Relaxed surfaces of Rb2ZnBr4 (P21/m)

Miller indices refer to the conventional cell with roughly a = 7.4 Å, b = 7.6 Å, c = 9.6 Å, beta = 109.0°. A slab's termination, or an adsorbate's site, needn't be the most stable one. Unless it was free, the lattice is the bulk crystal's, which may come from another functional.

A (10-1) slab (16 Br, 8 Rb and 4 Zn atoms), relaxed in r2SCAN:
28
Lattice="7.5545 0 0 0 10.0013 0 0 0 27.0768" pbc="T T F"
Rb 1.889 4.344 8.165
Br 1.889 7.691 8.39
Br 0.04 1.542 8.635
Br 3.737 1.542 8.635
Rb 5.666 8.656 8.914
Br 5.666 5.006 8.99
Zn 5.666 2.637 9.551
Zn 1.889 7.392 10.76
Br 1.889 5.065 11.499
Rb 1.889 1.455 11.692
Br 3.788 8.45 11.811
Br 7.543 8.45 11.811
Br 5.666 2.259 11.953
Rb 5.666 5.594 12.47
Rb 1.889 7.253 14.606
Br 1.889 0.587 15.124
Br 0.011 4.397 15.266
Br 3.766 4.397 15.266
Rb 5.666 1.391 15.385
Br 5.666 7.783 15.578
Zn 5.666 5.456 16.317
Zn 1.889 0.21 17.526
Br 1.889 7.841 18.087
Rb 1.889 4.192 18.163
Br 3.817 1.304 18.441
Br 7.514 1.304 18.441
Br 5.666 5.156 18.687
Rb 5.666 8.504 18.911

A (011) slab (16 Br, 8 Rb and 4 Zn atoms), relaxed in r2SCAN:
28
Lattice="7.2313 0 0 3.2944 11.8994 0 0 0 25.6482" pbc="T T F"
Br 3.219 2.839 8.243
Br 6.505 5.766 8.151
Rb 5.441 9.073 8.37
Br 8.178 11.163 8.466
Rb 6.953 2.376 8.715
Br 2.586 7.565 9.536
Zn 3.55 0.915 9.625
Zn 7.81 6.376 10.085
Br 4.758 11.837 10.392
Rb 4.317 5.019 10.949
Br 6.42 7.89 11.384
Br 4.862 1.604 11.542
Br 8.116 4.404 11.457
Rb 9.123 10.18 11.893
Rb 2.045 1.901 13.755
Br 6.307 10.477 14.106
Br 3.053 7.677 14.191
Br 4.748 4.191 14.265
Rb 6.852 7.062 14.699
Br 6.41 0.244 15.256
Zn 3.359 5.704 15.563
Zn 7.618 11.166 16.024
Br 1.351 4.515 16.112
Rb 4.215 9.705 16.933
Br 2.99 0.918 17.182
Rb 5.727 3.008 17.278
Br 7.949 9.241 17.405
Br 4.663 6.315 17.497

A (001) slab (16 Br, 8 Rb and 4 Zn atoms), relaxed in r2SCAN:
28
Lattice="7.2313 0 0 0 7.5545 0 0 0 32.7235" pbc="T T F"
Rb 1.996 1.889 8.283
Br 2.503 5.666 8.407
Br 6.39 0.063 9.199
Br 6.39 3.715 9.199
Zn 0.475 5.666 9.681
Br 3.127 1.889 11.417
Rb 4.29 5.666 11.35
Rb 6.869 1.889 12.126
Br 0.847 5.666 12.11
Zn 3.449 1.889 13.835
Br 4.793 3.812 14.342
Br 4.793 7.52 14.342
Br 1.385 1.889 15.047
Rb 2.015 5.666 15.528
Rb 5.859 1.889 17.196
Br 6.488 5.666 17.677
Br 3.08 0.034 18.381
Br 3.08 3.743 18.381
Zn 4.425 5.666 18.889
Br 7.027 1.889 20.614
Rb 1.004 5.666 20.597
Br 4.747 5.666 21.307
Rb 3.584 1.889 21.373
Zn 0.167 1.889 23.042
Br 1.484 3.84 23.525
Br 1.484 7.492 23.525
Br 5.37 1.889 24.317
Rb 5.878 5.666 24.44
